Relaxed structures from a DFT study of these cases:
- rutile TiO2 with 1 Y for Ti and 1 F for O in 8 formula units; lowest arrangement found, stress-free
- anatase TiO2 with 1 Y for Ti and 1 F for O in 8 formula units; lowest arrangement found, stress-free
- α-PbO2-type TiO2 with 1 Y for Ti and 1 F for O in 8 formula units; lowest arrangement found, stress-free

They can include metastable forms, forms that only their symmetry keeps from distorting, and reference structures, such as a clean host or a free molecule. Many lattices were held, and may come from another functional. Learned potentials proposed many of the starting structures, and made any amorphous part.

A crystal, started in the rutile structure (Ti7YO15F), loosely relaxed in PBEsol with the lattice free:
{"group": "Cm", "cell": {"a": 13.843, "b": 6.463, "c": 6.875, "beta": 119.66}, "sites": [["F", "2a", 0.4953, 0, 0.1876], ["O", "2a", 0.0004, 0.5, 0.8078], ["O", "2a", 0.0004, 0, 0.3073], ["O", "2a", 0.0055, 0, 0.6892], ["O", "2a", 0.2499, 0, 0.9217], ["O", "2a", 0.2499, 0.5, 0.075], ["O", "2a", 0.2513, 0.5, 0.4402], ["O", "2a", 0.2516, 0, 0.5642], ["O", "4b", 0.1038, 0.2078, 0.1095], ["O", "4b", 0.1304, 0.3067, 0.6269], ["O", "4b", 0.3705, 0.3056, 0.8689], ["O", "4b", 0.3963, 0.2041, 0.3988], ["Ti", "2a", 0.0064, 0.5, 0.5446], ["Ti", "2a", 0.1223, 0, 0.6362], ["Ti", "2a", 0.1294, 0.5, 0.1136], ["Ti", "2a", 0.2501, 0.5, 0.7085], ["Ti", "2a", 0.3634, 0, 0.8452], ["Ti", "2a", 0.3815, 0.5, 0.3836], ["Ti", "2a", 0.4941, 0.5, 0.0316], ["Y", "2a", 0.2499, 0, 0.2383]]}

A crystal, started in the rutile structure (Ti7YO15F), loosely relaxed in PBEsol with the lattice free:
{"group": "Imm2", "cell": {"a": 6.468, "b": 12.079, "c": 6.752}, "sites": [["F", "2b", 0, 0.5, 0.1919], ["O", "2a", 0, 0, 0.1819], ["O", "2a", 0, 0, 0.8104], ["O", "2b", 0, 0.5, 0.8324], ["O", "4d", 0, 0.2501, 0.1928], ["O", "4d", 0, 0.2557, 0.8048], ["O", "8e", 0.1949, 0.1201, 0.503], ["O", "8e", 0.2065, 0.3553, 0.4943], ["Ti", "2a", 0, 0, 0.5328], ["Ti", "4d", 0, 0.1245, 0.0092], ["Ti", "4d", 0, 0.2443, 0.4747], ["Ti", "4d", 0, 0.3657, 0.9789], ["Y", "2b", 0, 0.5, 0.5138]]}

A crystal, started in the rutile structure (Ti7YO15F), loosely relaxed in PBEsol with the lattice free:
{"group": "Imm2", "cell": {"a": 6.469, "b": 12.096, "c": 6.725}, "sites": [["F", "2b", 0, 0.5, 0.8149], ["O", "2a", 0, 0, 0.1974], ["O", "2a", 0, 0, 0.8202], ["O", "2b", 0, 0.5, 0.1727], ["O", "4d", 0, 0.2518, 0.8162], ["O", "4d", 0, 0.254, 0.202], ["O", "8e", 0.1949, 0.1205, 0.5091], ["O", "8e", 0.2065, 0.3557, 0.5118], ["Ti", "2a", 0, 0, 0.5297], ["Ti", "4d", 0, 0.124, 0.0229], ["Ti", "4d", 0, 0.2452, 0.5391], ["Ti", "4d", 0, 0.3655, 0.0254], ["Y", "2b", 0, 0.5, 0.4913]]}

A crystal, started in the rutile structure (Ti7YO15F), loosely relaxed in PBEsol with the lattice free:
{"group": "Imm2", "cell": {"a": 6.493, "b": 12.062, "c": 6.821}, "sites": [["F", "2b", 0, 0.5, 0.6845], ["O", "2a", 0, 0, 0.3229], ["O", "2a", 0, 0, 0.6813], ["O", "2b", 0, 0.5, 0.3155], ["O", "4d", 0, 0.2443, 0.3118], ["O", "4d", 0, 0.2487, 0.691], ["O", "8e", 0.1934, 0.3806, 0.0017], ["O", "8e", 0.2039, 0.1457, 0.9975], ["Ti", "2b", 0, 0.5, 0.0418], ["Ti", "4d", 0, 0.1191, 0.4991], ["Ti", "4d", 0, 0.2555, 0.9656], ["Ti", "4d", 0, 0.3586, 0.4802], ["Y", "2a", 0, 0, 0.0039]]}

A crystal, started in the rutile structure (Ti7YO15F), relaxed in PBEsol with the lattice free:
{"group": "Cm", "cell": {"a": 13.842, "b": 6.451, "c": 6.859, "beta": 119.38}, "sites": [["F", "2a", 0.4985, 0, 0.1933], ["O", "2a", 0.0049, 0.5, 0.8205], ["O", "2a", 0.0093, 0, 0.7071], ["O", "2a", 0.0094, 0, 0.3258], ["O", "2a", 0.252, 0.5, 0.4452], ["O", "2a", 0.2543, 0, 0.5772], ["O", "2a", 0.2549, 0, 0.936], ["O", "2a", 0.2559, 0.5, 0.0817], ["O", "4b", 0.1089, 0.2081, 0.1148], ["O", "4b", 0.1344, 0.3062, 0.6389], ["O", "4b", 0.3749, 0.3057, 0.8727], ["O", "4b", 0.401, 0.2046, 0.4111], ["Ti", "2a", 0.0102, 0.5, 0.5617], ["Ti", "2a", 0.1282, 0, 0.6254], ["Ti", "2a", 0.1353, 0.5, 0.1292], ["Ti", "2a", 0.253, 0.5, 0.7148], ["Ti", "2a", 0.3675, 0, 0.8696], ["Ti", "2a", 0.388, 0.5, 0.3665], ["Ti", "2a", 0.4995, 0.5, 0.9685], ["Y", "2a", 0.2552, 0, 0.2549]]}

A crystal, started in the rutile structure (Ti7YO15F), relaxed in r2SCAN+rVV10 with the lattice free:
{"group": "Cm", "cell": {"a": 13.864, "b": 6.454, "c": 6.783, "beta": 119.06}, "sites": [["F", "2a", 0.4998, 0, 0.1999], ["O", "2a", 0.0044, 0.5, 0.8183], ["O", "2a", 0.0086, 0, 0.3204], ["O", "2a", 0.0095, 0, 0.7081], ["O", "2a", 0.2529, 0.5, 0.4465], ["O", "2a", 0.2544, 0, 0.9342], ["O", "2a", 0.2546, 0, 0.5769], ["O", "2a", 0.2554, 0.5, 0.0769], ["O", "4b", 0.1091, 0.2091, 0.116], ["O", "4b", 0.1341, 0.306, 0.6375], ["O", "4b", 0.3754, 0.3053, 0.8753], ["O", "4b", 0.4006, 0.2052, 0.4085], ["Ti", "2a", 0.0097, 0.5, 0.554], ["Ti", "2a", 0.1276, 0, 0.6295], ["Ti", "2a", 0.1353, 0.5, 0.1284], ["Ti", "2a", 0.2533, 0.5, 0.7199], ["Ti", "2a", 0.3679, 0, 0.8659], ["Ti", "2a", 0.3881, 0.5, 0.3661], ["Ti", "2a", 0.4997, 0.5, 0.9786], ["Y", "2a", 0.255, 0, 0.2541]]}

A crystal, started in the rutile structure (Ti7YO15F), relaxed in LDA with the lattice free:
{"group": "Cm", "cell": {"a": 13.708, "b": 6.414, "c": 6.694, "beta": 119.01}, "sites": [["F", "2a", 0.0011, 0.5, 0.2026], ["O", "2a", 0.0041, 0.5, 0.8187], ["O", "2a", 0.0083, 0, 0.7069], ["O", "2a", 0.0085, 0, 0.3177], ["O", "2a", 0.2538, 0, 0.9335], ["O", "2a", 0.2541, 0.5, 0.4467], ["O", "2a", 0.2545, 0, 0.5757], ["O", "2a", 0.2552, 0.5, 0.0725], ["O", "4b", 0.1091, 0.2094, 0.1159], ["O", "4b", 0.1342, 0.3055, 0.6371], ["O", "4b", 0.3752, 0.3046, 0.8766], ["O", "4b", 0.4006, 0.2052, 0.4069], ["Ti", "2a", 0.01, 0.5, 0.5519], ["Ti", "2a", 0.1268, 0, 0.6312], ["Ti", "2a", 0.1359, 0.5, 0.13], ["Ti", "2a", 0.2535, 0.5, 0.724], ["Ti", "2a", 0.3685, 0, 0.8643], ["Ti", "2a", 0.3871, 0.5, 0.366], ["Ti", "2a", 0.4994, 0.5, 0.9839], ["Y", "2a", 0.255, 0, 0.2537]]}

A crystal, started in the columbite structure (1 F, 15 O, 7 Ti and 1 Y atoms), loosely relaxed in PBEsol with the lattice free:
24
Lattice="-0.0555 0.0069 4.9574 4.6676 5.5511 -0.0436 -4.6261 5.5166 0.0593" pbc="T T T"
F 3.751 5.028 0.13
O -1.262 2.084 0.359
O -1.076 4.85 0.439
O -1.242 7.587 0.432
Ti 0.101 1.043 1.206
Ti -2.245 3.643 1.194
Y 2.308 3.913 1.243
Ti -0.026 6.509 1.332
O -3.601 4.842 1.98
O 1.224 2.096 2.065
O 1.26 7.653 2.082
O 0.832 5.032 2.235
O 3.549 6.127 2.681
O -1.324 3.377 2.853
O -1.161 6.229 2.914
O -1.135 8.915 3.084
Ti 0.18 10.064 3.532
Ti -0.131 4.536 3.741
Ti 2.274 7.223 3.668
Ti -2.325 7.33 3.823
O 1.124 3.374 4.377
O 1.301 8.919 4.492
O -3.595 6.172 4.568
O 1.093 6.144 4.669

A crystal, started in the columbite structure (1 F, 15 O, 7 Ti and 1 Y atoms), loosely relaxed in PBEsol with the lattice free:
24
Lattice="-0.0347 -0.0011 4.9495 4.6545 5.5274 -0.0334 -4.6827 5.5509 0.031" pbc="T T T"
O 3.822 5.016 0.185
O -1.28 2.119 0.355
F -1.263 7.618 0.425
O -1.11 4.882 0.477
Ti -0.005 0.967 1.093
Y 2.304 3.954 1.188
Ti -2.385 3.723 1.254
Ti 0.04 6.412 1.387
O 1.255 2.056 1.998
O -3.604 4.875 2.043
O 1.231 7.656 2.104
O 0.854 5.038 2.278
O 3.513 6.139 2.691
O -1.351 3.379 2.886
O -1.159 6.224 2.927
O -1.237 8.909 3.045
Ti -2.469 7.371 3.566
Ti 0.064 10.05 3.646
Ti 2.319 7.214 3.683
Ti -0.19 4.52 3.8
O 1.102 3.365 4.366
O -3.572 6.243 4.517
O 1.249 8.914 4.542
O 1.076 6.127 4.715

A crystal, started in the columbite structure (1 F, 15 O, 7 Ti and 1 Y atoms), loosely relaxed in PBEsol with the lattice free:
24
Lattice="0.0683 0.0213 4.9578 4.6161 5.5048 0.0872 -4.7031 5.5768 -0.0394" pbc="T T T"
O -1.579 2.309 0.217
O 3.553 4.8 0.436
O -1.071 4.889 0.421
O -1.266 7.633 0.456
Y 0.039 1.202 1.128
Ti -2.312 3.775 1.337
Ti -0.069 6.506 1.283
Ti 2.343 3.739 1.386
O -3.604 4.877 2.019
O 1.216 7.655 2.12
O 1.085 4.875 2.189
O 1.494 2.236 2.284
O -1.231 3.422 2.801
O -1.01 6.166 2.9
O -1.229 9.021 2.925
O 3.523 6.154 3.078
Ti -2.201 7.339 3.732
Ti 2.249 7.281 3.729
Ti -0.124 10.265 3.693
Ti 0.094 4.512 3.826
O -3.436 6.138 4.336
O 1.049 6.131 4.6
F 1.118 8.989 4.557
O 1.232 3.334 4.762

A crystal, started in the columbite structure (1 F, 15 O, 7 Ti and 1 Y atoms), loosely relaxed in PBEsol with the lattice free:
24
Lattice="0.0721 0.02 4.9723 4.6624 5.5421 0.0888 -4.6638 5.5432 -0.0444" pbc="T T T"
O -1.478 7.841 0.237
O -1.05 4.848 0.408
O -1.194 2.11 0.473
O 3.636 4.91 0.486
Ti 2.206 3.802 1.068
Y 0.064 6.733 1.229
Ti -0.001 1.001 1.346
Ti -2.22 3.776 1.349
O 1.317 2.148 2.084
O -3.534 4.909 2.144
O 1.116 4.855 2.105
O 1.532 7.818 2.336
F -1.153 8.975 2.801
O -1.139 3.505 2.927
O 3.732 6.202 3.02
O -1.078 6.234 3.071
Ti 0.027 4.687 3.719
Ti -2.369 7.353 3.712
Ti 2.489 7.378 3.851
Ti 0.242 10.192 3.922
O 1.291 6.158 4.45
O 1.271 3.489 4.524
O -3.522 6.155 4.587
O 1.324 8.942 4.797

A crystal, started in the columbite structure (1 F, 15 O, 7 Ti and 1 Y atoms), relaxed in PBEsol with the lattice free:
24
Lattice="0.0602 0.0039 4.9458 4.6028 5.5141 0.06 -4.7118 5.6044 -0.0513" pbc="T T T"
O -1.548 7.834 0.226
O -1.113 4.866 0.343
O -1.25 2.098 0.412
O 3.555 4.857 0.433
Ti -0.055 0.955 1.249
Y -0.006 6.704 1.165
Ti 2.312 3.726 1.309
Ti -2.333 3.813 1.303
O 1.247 2.088 2.07
O 1.054 4.825 2.069
O -3.606 4.938 2.085
O 1.43 7.823 2.248
O -1.281 8.962 2.774
O -1.202 3.525 2.874
O 3.598 6.155 2.916
F -1.23 6.213 2.974
Ti 2.422 7.344 3.744
Ti -2.591 7.497 3.745
Ti 0.062 4.554 3.754
Ti -0.005 10.03 3.765
O 1.128 6.147 4.314
O -3.646 6.191 4.498
O 1.204 3.393 4.557
O 1.178 8.916 4.705

A crystal, started in the columbite structure (1 F, 15 O, 7 Ti and 1 Y atoms), loosely relaxed in r2SCAN+rVV10 with the lattice free:
24
Lattice="0.0629 0.0006 4.9529 4.6113 5.5156 0.0589 -4.7036 5.5919 -0.0578" pbc="T T T"
O -1.537 7.832 0.199
O -1.112 4.87 0.344
O -1.246 2.099 0.416
O 3.558 4.863 0.425
Y -0.003 6.72 1.174
Ti -0.05 0.949 1.252
Ti 2.315 3.73 1.3
Ti -2.313 3.803 1.299
O 1.251 2.088 2.067
O 1.067 4.828 2.072
O -3.591 4.929 2.085
O 1.445 7.823 2.262
O -1.257 8.929 2.751
O -1.185 3.512 2.878
O 3.61 6.141 2.918
F -1.225 6.187 2.979
Ti -2.585 7.477 3.738
Ti 0.066 4.554 3.756
Ti 2.432 7.333 3.751
Ti 0.011 10.009 3.756
O 1.141 6.141 4.327
O -3.631 6.172 4.501
O 1.204 3.389 4.558
O 1.191 8.902 4.715

A crystal, started in the columbite structure (1 F, 15 O, 7 Ti and 1 Y atoms), loosely relaxed in LDA with the lattice free:
24
Lattice="0.0715 0.0022 4.9066 4.5823 5.4486 0.0684 -4.6665 5.5176 -0.0641" pbc="T T T"
O -1.518 7.734 0.191
O -1.097 4.82 0.342
O -1.238 2.08 0.423
O 3.54 4.805 0.43
Ti -0.041 0.923 1.242
Y 0.01 6.649 1.161
Ti -2.285 3.748 1.283
Ti 2.293 3.682 1.284
O 1.25 2.064 2.046
O 1.053 4.777 2.051
O -3.57 4.868 2.054
O 1.439 7.727 2.259
O -1.242 8.812 2.719
O -1.175 3.466 2.853
F -1.201 6.105 2.944
O 3.6 6.057 2.912
Ti 0.076 4.508 3.722
Ti 2.434 7.256 3.735
Ti -2.55 7.38 3.69
Ti 0.017 9.875 3.717
O 1.148 6.059 4.292
O -3.594 6.084 4.448
O 1.207 3.347 4.524
O 1.201 8.779 4.687
